Relaxed crystal structures

Pb2SnF6 (I4/mmm), relaxed in r2SCAN+rVV10:
{"group": "I4/mmm", "cell": {"a": 4.144, "c": 17.578}, "sites": [["Sn", "2a", 0, 0, 0], ["Pb", "4e", 0, 0, 0.3343], ["F", "8g", 0, 0.5, 0.0813], ["F", "4d", 0, 0.5, 0.25]]}

TlSn2F7 (P312), relaxed in r2SCAN+rVV10:
{"group": "P312", "cell": {"a": 5.8, "c": 7.057}, "sites": [["Tl", "1d", "1/3", "2/3", 0.5], ["Sn", "2g", 0, 0, 0.1992], ["F", "1b", 0, 0, 0.5], ["F", "6l", 0.3372, 0.3252, 0.2427]]}

PbSnF4 (Pmmn), relaxed in r2SCAN+rVV10:
{"group": "Pmmn", "origin": 2, "cell": {"a": 5.607, "b": 6.645, "c": 5.609}, "sites": [["Pb", "2a", 0.25, 0.25, 0.0176], ["Sn", "2b", 0.25, 0.75, 0.4508], ["F", "8g", 0.0159, 0.5578, 0.2395]]}

SrSnF4 (P4/nmm), relaxed in r2SCAN+rVV10:
{"group": "P4/nmm", "origin": 2, "cell": {"a": 5.885, "c": 6.082}, "sites": [["Sr", "2a", 0.75, 0.25, 0], ["Sn", "2c", 0.25, 0.25, 0.4215], ["F", "8j", 0.0277, 0.0277, 0.2273]]}

SnGeF4 (P21), relaxed in r2SCAN+rVV10:
{"group": "P2_1", "cell": {"a": 5.239, "b": 8.164, "c": 4.482, "beta": 89.34}, "sites": [["Ge", "2a", 0.0022, 0.122, 0.0083], ["Sn", "2a", 0.4936, -0.13, 0.4489], ["F", "2a", 0.2231, 0.2677, 0.1953], ["F", "2a", 0.0849, -0.0404, 0.2858], ["F", "2a", 0.2607, -0.3046, 0.6817], ["F", "2a", 0.4007, 0.0277, 0.7913]]}

TlSnF5 (P4/m), relaxed in r2SCAN+rVV10:
{"group": "P4/m", "cell": {"a": 5.519, "c": 4.082}, "sites": [["Sn", "1a", 0, 0, 0], ["Tl", "1d", 0.5, 0.5, 0.5], ["F", "1b", 0, 0, 0.5], ["F", "4j", 0.295, 0.1915, 0]]}

InSnF5 (P4), relaxed in r2SCAN+rVV10:
{"group": "P4", "cell": {"a": 5.412, "c": 4.16}, "sites": [["In", "1a", 0, 0, 0], ["Sn", "1b", 0.5, 0.5, 0.2757], ["F", "1a", 0, 0, 0.5022], ["F", "4d", 0.3207, 0.2079, 0.0081]]}
